Relaxed structures from a DFT study of H on S's site in free-standing monolayer 2H-WS2

They can include metastable forms and reference structures, such as a clean host or a free molecule. Learned potentials proposed many of the starting structures, and made any amorphous part.

A slab (HS161W81, charge -1, net moment 2 μB), relaxed in r2SCAN+rVV10:
243
Lattice="28.5298 0 0 -14.2649 24.7075 0 0 0 19" pbc="T T F"
S 0 1.83 7.836
S 3.19 1.829 7.921
S 25.34 1.828 7.92
S -1.594 4.594 7.92
S 1.594 4.594 7.92
S -12.669 23.776 7.921
S 12.669 23.776 7.921
S 6.345 1.831 7.993
S 9.512 1.83 8.022
S 12.68 1.83 8.033
S 15.849 1.83 8.033
S 19.018 1.83 8.022
S 22.185 1.831 7.993
S 4.76 4.578 7.986
S 7.927 4.576 8.016
S 11.095 4.575 8.032
S 14.265 4.575 8.037
S 17.434 4.575 8.032
S 20.603 4.575 8.016
S 23.77 4.578 7.986
S -3.173 7.324 7.993
S 0 7.332 7.976
S 3.174 7.325 7.993
S 6.341 7.323 8.017
S 9.51 7.321 8.032
S 12.68 7.321 8.039
S 15.85 7.321 8.038
S 19.02 7.321 8.031
S 22.189 7.322 8.016
S -4.756 10.068 8.021
S -1.586 10.073 8.009
S 1.586 10.074 8.009
S 4.756 10.068 8.022
S 7.925 10.067 8.033
S 11.095 10.066 8.039
S 14.265 10.066 8.041
S 17.435 10.066 8.039
S 20.605 10.067 8.032
S -6.34 12.812 8.033
S -3.171 12.814 8.027
S 0 12.816 8.025
S 3.171 12.814 8.028
S 6.34 12.812 8.033
S 9.51 12.811 8.037
S 12.68 12.811 8.039
S 15.85 12.811 8.039
S 19.02 12.812 8.037
S -7.925 15.556 8.033
S -4.755 15.557 8.033
S -1.585 15.558 8.032
S 1.585 15.558 8.032
S 4.755 15.557 8.033
S 7.925 15.556 8.033
S 11.095 15.556 8.033
S 14.265 15.556 8.032
S 17.435 15.556 8.033
S -9.509 18.301 8.022
S -6.338 18.3 8.028
S -3.169 18.301 8.032
S 0 18.302 8.034
S 3.169 18.301 8.032
S 6.338 18.3 8.028
S 9.509 18.3 8.022
S 12.679 18.3 8.017
S 15.851 18.3 8.017
S -11.093 21.042 7.994
S -7.919 21.042 8.01
S -4.751 21.045 8.025
S -1.584 21.046 8.032
S 1.584 21.046 8.032
S 4.751 21.045 8.025
S 7.919 21.042 8.01
S 11.093 21.042 7.994
S 14.265 21.042 7.986
S -9.5 23.787 7.977
S -6.333 23.79 8.01
S -3.167 23.792 8.028
S 0 23.792 8.033
S 3.167 23.791 8.028
S 6.333 23.79 8.01
S 9.5 23.787 7.977
W 0 0.03 9.429
W -1.559 2.73 9.428
W 1.559 2.731 9.428
W 3.149 0.012 9.5
W 25.38 0.012 9.5
W 4.734 2.739 9.533
W 23.796 2.739 9.533
W -3.154 5.475 9.533
W 0 5.467 9.5
W 3.154 5.476 9.533
W -12.685 21.984 9.534
W 12.685 21.984 9.533
W 6.332 0.001 9.555
W 9.505 -0.001 9.583
W 12.679 -0.001 9.594
W 15.851 -0.001 9.594
W 19.024 -0.001 9.583
W 22.197 0.001 9.554
W 7.914 2.742 9.574
W 11.091 2.744 9.592
W 14.265 2.744 9.597
W 17.439 2.743 9.592
W 20.615 2.742 9.574
W 6.331 5.485 9.569
W 9.504 5.487 9.59
W 12.678 5.489 9.599
W 15.852 5.489 9.598
W 19.026 5.487 9.589
W 22.199 5.485 9.568
W -4.747 8.228 9.573
W -1.582 8.229 9.554
W 1.582 8.229 9.554
W 4.747 8.228 9.574
W 7.919 8.233 9.59
W 11.092 8.234 9.599
W 14.265 8.235 9.602
W 17.438 8.234 9.599
W 20.611 8.232 9.589
W -6.336 10.978 9.591
W -3.167 10.978 9.582
W 0 10.978 9.577
W 3.167 10.978 9.583
W 6.336 10.978 9.592
W 9.507 10.98 9.599
W 12.679 10.982 9.602
W 15.851 10.982 9.602
W 19.023 10.98 9.598
W -7.924 13.727 9.597
W -4.754 13.726 9.594
W -1.584 13.725 9.591
W 1.585 13.725 9.591
W 4.754 13.726 9.594
W 7.924 13.727 9.597
W 11.094 13.729 9.599
W 14.265 13.73 9.599
W 17.436 13.729 9.599
W -9.51 16.476 9.592
W -6.34 16.473 9.594
W -3.17 16.472 9.595
W 0 16.471 9.596
W 3.17 16.472 9.595
W 6.34 16.473 9.594
W 9.511 16.476 9.592
W 12.68 16.478 9.59
W 15.85 16.478 9.59
W -11.098 19.228 9.574
W -7.926 19.221 9.583
W -4.756 19.218 9.591
W -1.585 19.217 9.596
W 1.585 19.217 9.596
W 4.756 19.218 9.591
W 7.926 19.221 9.583
W 11.098 19.228 9.574
W 14.265 19.228 9.569
W -9.515 21.968 9.555
W -6.343 21.964 9.577
W -3.171 21.962 9.591
W 0 21.962 9.595
W 3.171 21.962 9.591
W 6.343 21.964 9.577
W 9.515 21.968 9.554
H 0 1.831 10.366
S 3.083 1.833 11.059
S 6.304 1.828 11.117
S 9.494 1.829 11.145
S 19.036 1.829 11.145
S 22.226 1.828 11.117
S 25.447 1.833 11.058
S -1.544 4.499 11.058
S 1.544 4.499 11.058
S 4.724 4.558 11.106
S 7.906 4.568 11.14
S 20.624 4.568 11.139
S 23.806 4.558 11.106
S -3.151 7.291 11.116
S 0 7.279 11.094
S 3.15 7.291 11.117
S 6.324 7.308 11.14
S 22.205 7.308 11.139
S -1.58 10.047 11.133
S 1.58 10.047 11.134
S -4.745 10.053 11.144
S 4.745 10.053 11.145
S 0 12.801 11.148
S -9.517 18.317 11.145
S 9.517 18.317 11.145
S 12.683 18.322 11.14
S 15.847 18.322 11.14
S -11.111 21.079 11.117
S -7.939 21.061 11.134
S -4.763 21.052 11.149
S 4.763 21.052 11.149
S 7.939 21.061 11.134
S 11.111 21.079 11.117
S 14.265 21.083 11.107
S -9.547 23.814 11.095
S -6.359 23.798 11.134
S 6.359 23.798 11.134
S 9.546 23.814 11.094
S -12.726 23.866 11.059
S 12.726 23.866 11.059
S 12.675 1.829 11.157
S 15.855 1.829 11.156
S 11.086 4.572 11.156
S 14.265 4.573 11.16
S 17.444 4.572 11.155
S 9.501 7.315 11.155
S 12.677 7.318 11.162
S 15.853 7.318 11.162
S 19.03 7.315 11.154
S 7.918 10.06 11.156
S 11.091 10.065 11.162
S 14.265 10.066 11.164
S 17.439 10.064 11.162
S 20.612 10.06 11.155
S -6.336 12.808 11.156
S -3.167 12.803 11.151
S 3.167 12.804 11.152
S 6.337 12.808 11.157
S 9.508 12.813 11.161
S 12.679 12.815 11.162
S 15.851 12.815 11.162
S 19.022 12.812 11.16
S -7.926 15.561 11.157
S -4.755 15.556 11.157
S -1.585 15.553 11.156
S 1.585 15.554 11.156
S 4.755 15.556 11.157
S 7.926 15.561 11.157
S 11.096 15.566 11.156
S 14.265 15.567 11.155
S 17.434 15.566 11.156
S -6.345 18.308 11.152
S -3.172 18.303 11.157
S 0 18.302 11.158
S 3.173 18.303 11.157
S 6.345 18.308 11.152
S -1.588 21.049 11.157
S 1.588 21.049 11.157
S -3.178 23.794 11.152
S 0 23.793 11.157
S 3.178 23.794 11.152
